Relaxed structures from a DFT study of these cases:
- a layer of atomic F on the Si-terminated CoSi2(111) surface; 4.0 F atoms/nm²
- subsurface interstitial F under the Si-terminated CoSi2(111) surface
- inward diffusion of F at the Si-terminated CoSi2(111) surface
- outward diffusion of F at the Si-terminated CoSi2(111) surface
- the transition state for diffusion of F into the Si-terminated CoSi2(111) surface

They can include metastable forms, forms that only their symmetry keeps from distorting, and reference structures, such as a clean host or a free molecule. Many lattices were held, and may come from another functional. Learned potentials proposed many of the starting structures, and made any amorphous part.

A slab (16 Co, 2 F and 32 Si atoms), relaxed in rev-vdW-DF2 with the first 12 atoms held:
50
Lattice="7.5604 0 0 -3.7802 6.5475 0 0 0 24.3" pbc="T T F"
Si 0 2.183 5.5
Si 3.78 2.183 5.5
Si -1.89 5.456 5.5
Si 1.89 5.456 5.5
Co 1.89 1.091 6.272
Co 5.67 1.091 6.272
Co 0 4.365 6.272
Co 3.78 4.365 6.272
Si 0 0 7.043
Si 3.78 0 7.043
Si -1.89 3.274 7.043
Si 1.89 3.274 7.043
Si 1.888 1.09 8.557
Si 5.674 1.093 8.554
Si -0.002 4.364 8.557
Si 3.784 4.367 8.554
Co 0.004 0.002 9.378
Co -1.886 3.276 9.378
Co 1.888 3.272 9.376
Co -0.003 6.546 9.376
Si -0.002 2.181 10.133
Si 3.782 2.183 10.107
Si -1.892 5.455 10.133
Si 1.892 5.457 10.107
Si 0.007 0.004 11.675
Si -1.883 3.278 11.675
Si 1.885 3.271 11.678
Si -0.005 6.545 11.678
Co 3.776 2.18 12.425
Co 1.886 5.454 12.425
Co 0.006 2.186 12.474
Co -1.884 5.46 12.474
Si 5.669 1.09 13.132
Si 3.779 4.364 13.132
Si 1.891 1.092 13.18
Si 0.001 4.365 13.18
Si 3.78 2.181 14.748
Si 1.89 5.455 14.748
Si -0.003 2.18 14.824
Si -1.893 5.453 14.824
Co 5.663 1.086 15.39
Co 3.773 4.359 15.39
Co 1.894 1.092 15.465
Co 0.004 4.366 15.465
Si 3.801 0.011 16.114
Si 1.91 3.284 16.114
Si 5.651 3.261 16.192
Si 3.76 6.535 16.192
F 5.644 3.258 17.822
F 3.754 6.532 17.822

A slab (16 Co, 2 F and 32 Si atoms), relaxed in rev-vdW-DF2 with the first 12 atoms held:
50
Lattice="7.5604 0 0 -3.7802 6.5475 0 0 0 24.3" pbc="T T F"
Si 0 2.183 5.5
Si 3.78 2.183 5.5
Si -1.89 5.456 5.5
Si 1.89 5.456 5.5
Co 1.89 1.091 6.272
Co 5.67 1.091 6.272
Co 0 4.365 6.272
Co 3.78 4.365 6.272
Si 0 0 7.043
Si 3.78 0 7.043
Si -1.89 3.274 7.043
Si 1.89 3.274 7.043
Si 1.89 1.1 8.562
Si 5.67 1.076 8.553
Si -0.001 4.361 8.563
Si 3.782 4.361 8.563
Co 0.003 0.006 9.36
Co 3.778 0.006 9.36
Co 5.67 3.236 9.354
Co 1.89 3.287 9.389
Si -1.89 5.424 10.096
Si 0.005 2.181 10.171
Si 3.775 2.181 10.171
Si 1.89 5.495 10.157
Si 0.003 0.027 11.661
Si 3.778 0.027 11.662
Si 5.671 3.217 11.667
Si 1.891 3.352 11.678
Co -1.89 5.322 12.315
Co 0.038 2.191 12.524
Co 3.743 2.19 12.525
Co 1.891 5.502 12.484
Si 5.671 1.139 13.25
Si 0.012 4.381 13.297
Si 3.77 4.38 13.297
Si 1.89 1.554 13.533
F -1.891 6.412 13.917
Si 1.891 5.567 14.787
Si -0.017 2.359 14.916
Si 3.799 2.358 14.916
Co 5.671 1.225 15.529
Co 0.004 4.529 15.656
Co 3.778 4.529 15.656
Co 1.891 1.404 15.933
Si -1.889 5.619 15.943
Si 3.909 0.208 16.401
Si 7.434 0.208 16.401
Si 1.891 3.568 16.433
Si -1.889 3.275 16.494
F 5.672 3.174 18.129

A slab (16 Co, 2 F and 32 Si atoms), relaxed in rev-vdW-DF2 with the first 12 atoms held:
50
Lattice="7.5604 0 0 -3.7802 6.5475 0 0 0 24.3" pbc="T T F"
Si 0 2.183 5.5
Si 3.78 2.183 5.5
Si -1.89 5.456 5.5
Si 1.89 5.456 5.5
Co 1.89 1.091 6.272
Co 5.67 1.091 6.272
Co 0 4.365 6.272
Co 3.78 4.365 6.272
Si 0 0 7.043
Si 3.78 0 7.043
Si -1.89 3.274 7.043
Si 1.89 3.274 7.043
Si 1.89 1.097 8.562
Si 5.671 1.092 8.558
Si 0.004 4.361 8.559
Si 3.777 4.361 8.559
Co 3.788 0.006 9.367
Co 7.553 0.006 9.367
Co 1.89 3.271 9.367
Co 5.671 3.263 9.37
Si 0.003 2.185 10.141
Si 3.778 2.185 10.141
Si -1.89 5.456 10.077
Si 1.89 5.452 10.13
Si 3.794 0.012 11.676
Si 7.549 0.012 11.676
Si 1.891 3.273 11.659
Si 5.671 3.267 11.676
Co -1.889 5.47 12.362
Co -0.014 2.175 12.483
Co 3.796 2.175 12.482
Co 1.891 5.473 12.459
Si 1.891 1.049 13.221
Si -0.047 4.39 13.197
Si 3.83 4.391 13.197
Si 5.672 1.095 13.252
F 1.891 3.263 14.265
Si -1.889 5.462 14.664
Si 1.891 5.526 14.797
Si -0.08 2.134 14.863
Si 3.863 2.134 14.863
Co -0.112 4.403 15.542
Co 3.895 4.403 15.542
Co 1.891 0.977 15.59
Co 5.672 1.067 15.587
Si 1.892 3.276 16.134
Si 0.049 6.545 16.273
Si 3.734 6.545 16.272
Si 5.671 3.198 16.412
F 5.674 3.228 18.048

A slab (16 Co, 2 F and 32 Si atoms), relaxed in rev-vdW-DF2 with the first 12 atoms held:
50
Lattice="7.5604 0 0 -3.7802 6.5475 0 0 0 24.3" pbc="T T F"
Si 0 2.183 5.5
Si 3.78 2.183 5.5
Si -1.89 5.456 5.5
Si 1.89 5.456 5.5
Co 1.89 1.091 6.272
Co 5.67 1.091 6.272
Co 0 4.365 6.272
Co 3.78 4.365 6.272
Si 0 0 7.043
Si 3.78 0 7.043
Si -1.89 3.274 7.043
Si 1.89 3.274 7.043
Si 5.643 1.068 8.544
Si 1.856 1.112 8.566
Si 0.034 4.346 8.561
Si 3.781 4.374 8.552
Co -0.047 6.535 9.321
Co 7.499 0.007 9.412
Co -1.874 3.268 9.359
Co 1.948 3.301 9.45
Si 3.867 2.137 10.133
Si 0.001 2.188 10.133
Si -1.94 5.452 10.068
Si 1.827 5.499 10.207
Si 2.042 2.88 11.599
Si -1.844 3.26 11.639
Si -0.174 6.486 11.56
Si 7.441 0.113 11.753
Co -2.054 5.487 12.383
Co 0.1 2.308 12.471
Co 4.051 1.897 12.558
Co 1.613 5.943 12.741
F 2.535 4.212 12.794
Si -0.146 4.458 13.138
Si 1.928 1.088 13.281
Si 4.227 4.128 13.471
Si 5.974 1.335 13.586
Si -1.689 5.649 14.846
Si 0.272 2.432 14.855
Si 4.073 2.298 15.02
Si 2.223 5.784 15.081
Co 0.296 4.67 15.339
Co 2.135 1.266 15.55
Co 4.053 4.531 15.635
Co 6.013 1.387 15.845
Si 2.116 3.478 16.225
Si 0.319 0.17 16.431
Si 4.026 0.192 16.358
Si -1.511 3.614 16.468
F -1.343 3.824 18.081

A slab (16 Co, 2 F and 32 Si atoms), relaxed in rev-vdW-DF2 with the first 12 atoms held:
50
Lattice="7.5604 0 0 -3.7802 6.5475 0 0 0 24.3" pbc="T T F"
Si 0 2.183 5.5
Si 3.78 2.183 5.5
Si -1.89 5.456 5.5
Si 1.89 5.456 5.5
Co 1.89 1.091 6.272
Co 5.67 1.091 6.272
Co 0 4.365 6.272
Co 3.78 4.365 6.272
Si 0 0 7.043
Si 3.78 0 7.043
Si -1.89 3.274 7.043
Si 1.89 3.274 7.043
Si 5.67 1.163 8.549
Si 1.891 0.981 8.551
Si -0.041 4.333 8.564
Si 3.82 4.335 8.563
Co 1.889 3.132 9.271
Co 0.006 6.535 9.435
Co 3.774 6.539 9.433
Co -1.892 3.294 9.452
Si 1.89 5.487 9.675
Si -0.035 2.172 10.179
Si 3.814 2.168 10.181
Si -1.891 5.48 10.246
F 1.914 4.607 11.282
Si 1.892 2.829 11.641
Si 0.002 0.114 11.793
Si 3.783 0.107 11.793
Si -1.891 3.351 11.781
Co 0.003 2.291 12.582
Co 3.779 2.285 12.586
Co -1.892 5.522 12.566
Co 1.895 5.731 12.883
Si 1.891 1.114 13.44
Si -0.022 4.457 13.444
Si 5.673 1.298 13.491
Si 3.807 4.454 13.454
Si -1.887 5.552 14.949
Si 0.004 2.33 14.961
Si 3.783 2.328 14.963
Si 1.896 5.648 15.081
Co 1.892 1.215 15.69
Co 0.001 4.506 15.723
Co 3.789 4.503 15.733
Co 5.675 1.297 15.785
Si 3.781 0.15 16.448
Si 1.893 3.398 16.432
Si 0.006 0.15 16.452
Si -1.882 3.458 16.603
F -1.875 3.516 18.236

A slab (16 Co, 2 F and 32 Si atoms), relaxed in rev-vdW-DF2 with the first 12 atoms held:
50
Lattice="7.5604 0 0 -3.7802 6.5475 0 0 0 24.3" pbc="T T F"
Si 0 2.183 5.5
Si 3.78 2.183 5.5
Si -1.89 5.456 5.5
Si 1.89 5.456 5.5
Co 1.89 1.091 6.272
Co 5.67 1.091 6.272
Co 0 4.365 6.272
Co 3.78 4.365 6.272
Si 0 0 7.043
Si 3.78 0 7.043
Si -1.89 3.274 7.043
Si 1.89 3.274 7.043
Si 3.778 4.367 8.547
Si 1.892 1.09 8.554
Si 5.65 1.086 8.557
Si -0.006 4.385 8.557
Co 3.772 0.004 9.41
Co 1.891 3.306 9.378
Co 5.643 3.289 9.358
Co 3.752 6.531 9.378
Si -0.064 2.219 10.012
Si 3.817 2.198 10.174
Si -1.885 5.416 10.174
Si 1.875 5.465 10.164
F 1.65 1.229 11.206
Si -1.754 3.196 11.691
Si 2.067 3.365 11.711
Si 3.79 6.349 11.711
Si 0.066 6.51 11.74
Co 0.239 2.045 12.404
Co 1.918 5.44 12.526
Co 3.914 2.168 12.565
Co -1.81 5.348 12.565
Si 5.827 1.082 13.235
Si 0.087 4.234 13.235
Si 3.844 4.329 13.313
Si 2.084 0.98 13.497
Si 0.162 2.09 14.798
Si 1.995 5.396 14.818
Si 3.903 2.125 14.913
Si -1.778 5.38 14.913
Co 5.816 1.038 15.51
Co 0.12 4.266 15.51
Co 3.87 4.314 15.572
Co 2.031 1.011 15.766
Si -1.764 3.201 16.347
Si 1.991 3.232 16.31
Si 0.171 6.45 16.297
Si -3.693 6.482 16.31
F -1.784 3.212 17.981

A slab (16 Co, 2 F and 32 Si atoms), relaxed in rev-vdW-DF2 with the first 12 atoms held:
50
Lattice="7.5604 0 0 -3.7802 6.5475 0 0 0 24.3" pbc="T T F"
Si 0 2.183 5.5
Si 3.78 2.183 5.5
Si -1.89 5.456 5.5
Si 1.89 5.456 5.5
Co 1.89 1.091 6.272
Co 5.67 1.091 6.272
Co 0 4.365 6.272
Co 3.78 4.365 6.272
Si 0 0 7.043
Si 3.78 0 7.043
Si -1.89 3.274 7.043
Si 1.89 3.274 7.043
Si 5.716 1.118 8.477
Si 3.74 4.34 8.54
Si 1.898 1.035 8.583
Si -0.045 4.395 8.578
Co 1.8 3.215 9.341
Co 5.626 3.313 9.383
Co 3.79 6.492 9.378
Co 3.84 0.032 9.477
Si -0.055 2.15 10.144
Si 1.932 5.287 10.144
Si 3.659 2.301 10.164
Si -1.898 5.455 10.217
F 5.244 0.868 10.696
Si 1.732 3.187 11.705
Si 5.524 3.233 11.739
Si 3.666 6.45 11.735
Si -0.233 6.427 11.886
Co -0.147 2.096 12.488
Co 3.588 2.111 12.519
Co 1.728 5.344 12.486
Co -2.079 5.36 12.583
Si 1.718 1.016 13.319
Si 5.519 1.021 13.284
Si -0.16 4.261 13.282
Si 3.611 4.274 13.289
Si 1.74 5.382 14.803
Si -0.151 2.104 14.854
Si 3.633 2.107 14.862
Si -2.04 5.373 14.899
Co 1.742 1.015 15.617
Co 5.524 1.015 15.559
Co -0.14 4.285 15.554
Co 3.619 4.289 15.568
Si 1.732 3.211 16.27
Si -0.127 6.46 16.271
Si 3.608 6.468 16.273
Si 5.525 3.19 16.358
F 5.514 3.224 17.992

A slab (16 Co, 2 F and 32 Si atoms), relaxed in rev-vdW-DF2 with the first 12 atoms held:
50
Lattice="7.5604 0 0 -3.7802 6.5475 0 0 0 24.3" pbc="T T F"
Si 0 2.183 5.5
Si 3.78 2.183 5.5
Si -1.89 5.456 5.5
Si 1.89 5.456 5.5
Co 1.89 1.091 6.272
Co 5.67 1.091 6.272
Co 0 4.365 6.272
Co 3.78 4.365 6.272
Si 0 0 7.043
Si 3.78 0 7.043
Si -1.89 3.274 7.043
Si 1.89 3.274 7.043
Si 1.89 1.091 8.566
Si 5.67 1.088 8.563
Si -0.003 4.364 8.564
Si 3.778 4.367 8.563
Co 0 0 9.371
Co 1.888 3.276 9.363
Co 5.666 3.272 9.358
Co 0.001 6.544 9.364
Si -0.003 2.185 10.117
Si 3.779 2.182 10.103
Si -1.89 5.453 10.117
Si 1.888 5.455 10.133
Si 1.881 3.278 11.673
Si 5.665 3.271 11.667
Si 0 6.537 11.673
Si 3.771 6.543 11.683
Co -0.006 2.191 12.433
Co 3.768 2.175 12.41
Co -1.885 5.447 12.434
Co 1.878 5.449 12.456
Si 1.868 1.079 13.21
Si 5.669 1.092 13.211
Si 3.781 4.363 13.212
Si 0.001 4.365 13.27
Si -0.02 2.195 14.745
Si 3.77 2.177 14.685
Si -1.888 5.435 14.747
Si 1.88 5.45 14.772
Co 1.875 1.084 15.503
Co 5.667 1.134 15.525
Co 3.817 4.341 15.525
Co 0.038 4.387 15.599
Si 3.791 0.088 16.178
Si 1.973 3.241 16.179
Si 3.761 6.536 16.169
Si 5.17 2.984 16.836
F -1.004 3.783 17.385
F 4.55 2.628 18.302

A slab (16 Co, 2 F and 32 Si atoms), relaxed in rev-vdW-DF2 with the first 12 atoms held:
50
Lattice="7.5604 0 0 -3.7802 6.5475 0 0 0 24.3" pbc="T T F"
Si 0 2.183 5.5
Si 3.78 2.183 5.5
Si -1.89 5.456 5.5
Si 1.89 5.456 5.5
Co 1.89 1.091 6.272
Co 5.67 1.091 6.272
Co 0 4.365 6.272
Co 3.78 4.365 6.272
Si 0 0 7.043
Si 3.78 0 7.043
Si -1.89 3.274 7.043
Si 1.89 3.274 7.043
Si 1.889 1.087 8.555
Si 5.669 1.09 8.555
Si 0.004 4.365 8.558
Si 3.786 4.365 8.555
Co 7.551 0.002 9.373
Co -1.882 3.273 9.368
Co 1.9 3.269 9.371
Co -0.002 6.546 9.376
Si 3.799 2.175 10.133
Si -1.906 5.463 10.148
Si 0.004 2.177 10.153
Si 1.889 5.455 10.155
Si 3.781 0.004 11.673
Si 7.547 0 11.685
Si 1.963 3.236 11.666
Si -1.875 3.258 11.651
Co -1.948 5.48 12.407
Co 0.037 2.19 12.495
Co 3.812 2.181 12.474
Co 1.871 5.432 12.491
Si 0.084 4.302 13.028
Si 5.698 1.083 13.18
Si 1.916 1.087 13.275
Si 3.762 4.362 13.264
F -1.119 4.819 14.189
Si 0.138 2.176 14.831
Si 3.849 2.16 14.783
Si 1.943 5.327 14.806
Co 5.76 1.054 15.438
Co 2.005 1 15.642
Co 3.884 4.306 15.663
Co 0.14 4.268 15.898
Si 7.539 0.004 16.105
Si 4.015 0.03 16.265
Si 2.019 3.19 16.316
Si 5.735 3.001 16.537
Si -1.811 5.416 16.503
F 5.627 2.765 18.158

A slab (16 Co, 2 F and 32 Si atoms), relaxed in rev-vdW-DF2 with the first 12 atoms held:
50
Lattice="7.5604 0 0 -3.7802 6.5475 0 0 0 24.3" pbc="T T F"
Si 0 2.183 5.5
Si 3.78 2.183 5.5
Si -1.89 5.456 5.5
Si 1.89 5.456 5.5
Co 1.89 1.091 6.272
Co 5.67 1.091 6.272
Co 0 4.365 6.272
Co 3.78 4.365 6.272
Si 0 0 7.043
Si 3.78 0 7.043
Si -1.89 3.274 7.043
Si 1.89 3.274 7.043
Si 1.888 1.09 8.557
Si 5.662 1.101 8.557
Si 0.018 4.376 8.563
Si 3.785 4.353 8.556
Co -1.873 3.284 9.332
Co 3.771 0.034 9.403
Co 1.915 3.249 9.404
Co 3.773 6.544 9.357
Si 0.002 2.179 10.121
Si -1.893 5.46 10.121
Si 1.881 5.451 10.091
Si 3.808 2.199 10.211
Si -1.834 3.306 11.579
Si 3.723 6.514 11.648
Si 3.726 0.052 11.722
Si 1.908 3.201 11.722
Co 1.793 5.4 12.369
Co 0.008 2.112 12.459
Co -1.947 5.499 12.46
Co 3.857 2.227 12.602
Si 5.712 0.92 13.228
Si -0.06 4.331 13.187
Si 3.653 4.487 13.229
Si 1.9 1.098 13.337
F 5.247 3.031 13.889
Si 1.736 5.368 14.735
Si -0.094 2.075 14.839
Si -2.031 5.43 14.84
Si 3.598 2.078 15.116
Co -0.137 4.287 15.475
Co 5.543 0.947 15.551
Co 3.591 4.329 15.552
Co 1.737 1.004 15.678
Si 1.711 3.244 16.282
Si -0.116 6.409 16.282
Si 3.624 6.459 16.282
Si 5.555 3.208 16.369
F 5.579 3.221 18.003

A slab (16 Co, 2 F and 32 Si atoms), relaxed in rev-vdW-DF2 with the first 12 atoms held:
50
Lattice="7.5604 0 0 -3.7802 6.5475 0 0 0 24.3" pbc="T T F"
Si 0 2.183 5.5
Si 3.78 2.183 5.5
Si -1.89 5.456 5.5
Si 1.89 5.456 5.5
Co 1.89 1.091 6.272
Co 5.67 1.091 6.272
Co 0 4.365 6.272
Co 3.78 4.365 6.272
Si 0 0 7.043
Si 3.78 0 7.043
Si -1.89 3.274 7.043
Si 1.89 3.274 7.043
Si 1.891 1.092 8.563
Si 5.671 1.096 8.559
Si -0.003 4.363 8.559
Si 3.785 4.363 8.559
Co 0.006 0.003 9.371
Co 3.776 0.004 9.372
Co -1.89 3.274 9.354
Co 1.891 3.269 9.372
Si -0.006 2.187 10.13
Si 3.787 2.187 10.132
Si -1.889 5.449 10.131
Si 1.89 5.457 10.095
Si -1.888 3.276 11.646
Si 0.006 0.004 11.681
Si 3.774 0.005 11.682
Si 1.891 3.267 11.682
Co 1.89 5.456 12.387
Co 0.027 2.167 12.462
Co 3.755 2.169 12.466
Co -1.89 5.489 12.462
Si 5.672 1.051 13.207
Si 0.033 4.385 13.207
Si 3.746 4.388 13.207
Si 1.89 1.092 13.282
F 5.664 3.272 14.109
Si 1.89 5.458 14.711
Si 0.034 2.164 14.851
Si 3.745 2.163 14.853
Si -1.891 5.497 14.851
Co 5.67 1.035 15.538
Co 0.048 4.394 15.537
Co 3.73 4.395 15.539
Co 1.889 1.092 15.61
Si 1.889 3.28 16.251
Si 0.004 6.546 16.251
Si 3.775 6.546 16.252
Si -1.89 3.275 16.395
F -1.885 3.277 18.03

A slab (16 Co, 2 F and 32 Si atoms), relaxed in rev-vdW-DF2 with the first 12 atoms held:
50
Lattice="7.5604 0 0 -3.7802 6.5475 0 0 0 24.3" pbc="T T F"
Si 0 2.183 5.5
Si 3.78 2.183 5.5
Si -1.89 5.456 5.5
Si 1.89 5.456 5.5
Co 1.89 1.091 6.272
Co 5.67 1.091 6.272
Co 0 4.365 6.272
Co 3.78 4.365 6.272
Si 0 0 7.043
Si 3.78 0 7.043
Si -1.89 3.274 7.043
Si 1.89 3.274 7.043
Si 1.892 1.092 8.552
Si 5.665 1.095 8.557
Si 0.004 4.367 8.561
Si 3.783 4.358 8.557
Co 0.004 0.001 9.357
Co 3.775 0.012 9.378
Co -1.889 3.273 9.368
Co 1.9 3.262 9.379
Si 0.001 2.189 10.132
Si -1.884 5.453 10.134
Si 1.889 5.455 10.115
Si 3.786 2.183 10.185
Si 0.004 0.004 11.658
Si 3.765 0.021 11.689
Si 1.902 3.248 11.69
Si -1.866 3.286 11.657
Co 1.861 5.438 12.416
Co 0.005 2.165 12.461
Co 3.811 2.195 12.466
Co -1.902 5.466 12.462
Si 5.752 1.002 13.173
Si -0.01 4.356 13.176
Si 3.747 4.486 13.164
Si 1.914 1.103 13.271
F 4.418 2.586 14.418
Si 1.925 5.474 14.741
Si 0.039 2.157 14.771
Si -1.886 5.503 14.772
Co -0.015 4.355 15.457
Co 1.958 1.13 15.627
Co 5.773 1.05 15.649
Co 3.802 4.473 15.642
Si 3.846 2.214 16.177
Si 1.793 3.369 16.186
Si 0.036 6.412 16.184
Si 0.069 0.035 16.283
Si -1.672 3.396 16.593
F -1.563 3.477 18.222

A slab (16 Co, 2 F and 32 Si atoms), relaxed in rev-vdW-DF2 with the first 12 atoms held:
50
Lattice="7.5604 0 0 -3.7802 6.5475 0 0 0 24.3" pbc="T T F"
Si 0 2.183 5.5
Si 3.78 2.183 5.5
Si -1.89 5.456 5.5
Si 1.89 5.456 5.5
Co 1.89 1.091 6.272
Co 5.67 1.091 6.272
Co 0 4.365 6.272
Co 3.78 4.365 6.272
Si 0 0 7.043
Si 3.78 0 7.043
Si -1.89 3.274 7.043
Si 1.89 3.274 7.043
Si 1.885 1.093 8.559
Si 5.671 1.097 8.56
Si -0.004 4.362 8.561
Si 3.784 4.362 8.561
Co 0.005 0.003 9.366
Co 3.771 0.007 9.356
Co -1.889 3.273 9.373
Co 1.89 3.265 9.368
Si -0.004 2.184 10.145
Si 3.785 2.181 10.135
Si -1.887 5.454 10.132
Si 1.887 5.458 10.087
Si 0.007 0.026 11.671
Si 3.775 0.006 11.66
Si -1.88 3.272 11.677
Si 1.871 3.256 11.675
Co 1.866 5.47 12.375
Co 0.001 2.182 12.496
Co 3.752 2.156 12.468
Co -1.879 5.497 12.462
Si 3.717 4.404 13.048
Si 5.68 1.048 13.243
Si 0.039 4.38 13.241
Si 1.879 1.099 13.288
F 5.471 3.379 14.296
Si 2.04 5.373 14.711
Si 3.803 1.969 14.835
Si 0.073 2.142 14.84
Si -1.693 5.553 14.831
Co 4.012 4.237 15.356
Co 5.765 0.945 15.586
Co 0.177 4.36 15.581
Co 1.927 1.075 15.668
Si 2.087 3.296 16.201
Si 3.864 6.372 16.203
Si 0.088 6.498 16.366
Si -1.702 3.172 16.534
F -1.644 3.134 18.164

A slab (16 Co, 2 F and 32 Si atoms), relaxed in rev-vdW-DF2 with the first 12 atoms held:
50
Lattice="7.5604 0 0 -3.7802 6.5475 0 0 0 24.3" pbc="T T F"
Si 0 2.183 5.5
Si 3.78 2.183 5.5
Si -1.89 5.456 5.5
Si 1.89 5.456 5.5
Co 1.89 1.091 6.272
Co 5.67 1.091 6.272
Co 0 4.365 6.272
Co 3.78 4.365 6.272
Si 0 0 7.043
Si 3.78 0 7.043
Si -1.89 3.274 7.043
Si 1.89 3.274 7.043
Si -0.028 4.341 8.543
Si 1.854 1.072 8.551
Si 5.692 1.109 8.552
Si 3.831 4.389 8.577
Co 1.911 3.273 9.299
Co -0.032 6.534 9.297
Co 7.548 0.005 9.55
Co -1.874 3.262 9.533
Si 1.823 5.47 9.939
Si 3.77 2.123 9.979
Si 0.053 2.197 10.137
Si -1.825 5.491 10.185
Si 1.888 3.359 11.445
Si 4.061 0.177 11.616
Si 0.463 0.303 11.829
Si -1.381 3.492 11.802
F 3.431 4.168 11.895
Co 2.231 5.821 12.22
Co 4.289 2.306 12.309
Co -1.486 5.675 12.516
Co 0.428 2.412 12.629
Si 2.377 1.324 13.296
Si 6.066 1.29 13.256
Si 0.46 4.652 13.266
Si 4.508 4.571 13.524
Si 2.388 5.692 14.704
Si 4.258 2.389 14.804
Si 0.475 2.431 14.921
Si -1.364 5.711 14.943
Co 6.141 1.307 15.517
Co 0.535 4.629 15.536
Co 2.39 1.339 15.592
Co 4.254 4.58 15.632
Si 0.469 0.235 16.291
Si 4.296 0.231 16.307
Si 2.357 3.508 16.333
Si -1.391 3.493 16.41
F -1.289 3.479 18.042

A slab (16 Co, 2 F and 32 Si atoms), relaxed in rev-vdW-DF2 with the first 12 atoms held:
50
Lattice="7.5604 0 0 -3.7802 6.5475 0 0 0 24.3" pbc="T T F"
Si 0 2.183 5.5
Si 3.78 2.183 5.5
Si -1.89 5.456 5.5
Si 1.89 5.456 5.5
Co 1.89 1.091 6.272
Co 5.67 1.091 6.272
Co 0 4.365 6.272
Co 3.78 4.365 6.272
Si 0 0 7.043
Si 3.78 0 7.043
Si -1.89 3.274 7.043
Si 1.89 3.274 7.043
Si 5.724 1.065 8.543
Si -0.084 4.405 8.546
Si 1.864 1.068 8.552
Si 3.773 4.411 8.57
Co 1.778 3.312 9.279
Co 0.03 0.01 9.448
Co 3.806 0.012 9.428
Co 5.657 3.253 9.473
Si 3.772 2.181 9.742
Si 1.926 5.459 10.128
Si -0.026 2.151 10.209
Si -1.849 5.452 10.204
F 2.987 2.324 11.451
Si 1.563 3.386 11.592
Si 0.131 0.027 11.778
Si -1.78 3.163 11.83
Si 0.206 6.516 11.803
Co 2.071 5.343 12.464
Co -1.753 5.471 12.49
Co 0.131 2.121 12.856
Co 4.052 2.012 13.118
Si 3.967 4.349 13.207
Si 0.074 4.402 13.237
Si 5.873 0.828 13.535
Si 2.029 0.906 13.613
Si 2.047 5.04 14.813
Si -1.766 5.099 14.862
Si 0.136 1.637 15.158
Si 3.967 1.588 15.292
Co 3.929 3.836 15.392
Co 0.144 3.881 15.392
Co 5.858 0.508 15.868
Co 2.015 0.566 15.95
Si 2.032 2.87 16.297
Si 5.832 2.878 16.374
Si 0.156 5.911 16.447
Si 3.929 5.873 16.427
F -1.712 3.017 18.002

A slab (16 Co, 2 F and 32 Si atoms), relaxed in rev-vdW-DF2 with the first 12 atoms held:
50
Lattice="7.5604 0 0 -3.7802 6.5475 0 0 0 24.3" pbc="T T F"
Si 0 2.183 5.5
Si 3.78 2.183 5.5
Si -1.89 5.456 5.5
Si 1.89 5.456 5.5
Co 1.89 1.091 6.272
Co 5.67 1.091 6.272
Co 0 4.365 6.272
Co 3.78 4.365 6.272
Si 0 0 7.043
Si 3.78 0 7.043
Si -1.89 3.274 7.043
Si 1.89 3.274 7.043
Si 5.638 1.081 8.543
Si 3.788 4.362 8.55
Si 1.89 1.13 8.56
Si 0.001 4.329 8.567
Co -0.033 6.521 9.325
Co 0.001 0.015 9.351
Co 5.646 3.22 9.421
Co 1.945 3.31 9.45
Si 0.004 2.175 10.127
Si -1.917 5.424 10.059
Si 1.892 5.554 10.138
Si 3.785 2.109 10.211
Si 0.005 0.031 11.63
Si 1.628 3.593 11.598
Si -0.136 6.428 11.566
Si 5.693 3.088 11.766
Co -1.953 5.282 12.366
Co 0.158 2.186 12.457
Co 1.781 5.821 12.573
Co 4.049 1.685 12.783
F 3.004 3.343 12.828
Si 1.891 0.896 13.132
Si -0.002 4.378 13.257
Si 3.811 4.839 13.472
Si 6.028 1.237 13.593
Si 0.369 2.288 14.829
Si -1.613 5.509 14.842
Si 2.135 5.646 14.982
Si 4.255 2.321 15.158
Co 2.324 1.18 15.337
Co 0.276 4.469 15.517
Co 4.06 4.524 15.644
Co 6.113 1.243 15.847
Si 2.178 3.363 16.218
Si 0.467 0.161 16.333
Si 4.091 0.095 16.355
Si -1.554 3.487 16.559
F -1.577 3.632 18.186

A slab (16 Co, 2 F and 32 Si atoms), relaxed in rev-vdW-DF2 with the first 12 atoms held:
50
Lattice="7.5604 0 0 -3.7802 6.5475 0 0 0 24.3" pbc="T T F"
Si 0 2.183 5.5
Si 3.78 2.183 5.5
Si -1.89 5.456 5.5
Si 1.89 5.456 5.5
Co 1.89 1.091 6.272
Co 5.67 1.091 6.272
Co 0 4.365 6.272
Co 3.78 4.365 6.272
Si 0 0 7.043
Si 3.78 0 7.043
Si -1.89 3.274 7.043
Si 1.89 3.274 7.043
Si 1.893 1.091 8.555
Si 5.667 1.095 8.555
Si 0.001 4.364 8.555
Si 3.777 4.368 8.558
Co -0.001 0.01 9.37
Co -1.893 3.28 9.367
Co 1.892 3.271 9.376
Co 0.003 6.537 9.374
Si -0.003 2.2 10.134
Si 3.782 2.164 10.147
Si -1.889 5.461 10.153
Si 1.891 5.454 10.156
Si -0.006 0.078 11.666
Si -1.885 3.291 11.651
Si 1.884 3.267 11.673
Si 0.005 6.531 11.686
Co 3.787 2.117 12.405
Co -0.017 2.206 12.476
Co 1.918 5.445 12.492
Co -1.917 5.48 12.494
Si 3.791 4.467 13.032
Si -0.01 4.388 13.183
Si 1.882 1.111 13.275
Si 5.68 1.071 13.264
F 3.951 3.161 14.188
Si -0.019 2.242 14.783
Si -1.954 5.571 14.831
Si 1.97 5.557 14.806
Co -0.018 4.45 15.443
Co 1.91 1.226 15.642
Co 5.666 1.199 15.664
Co 3.791 4.523 15.895
Si 0.004 6.513 16.113
Si 0.005 0.141 16.314
Si 1.745 3.451 16.263
Si 3.773 2.259 16.497
Si -1.691 3.454 16.542
F -1.433 3.477 18.163
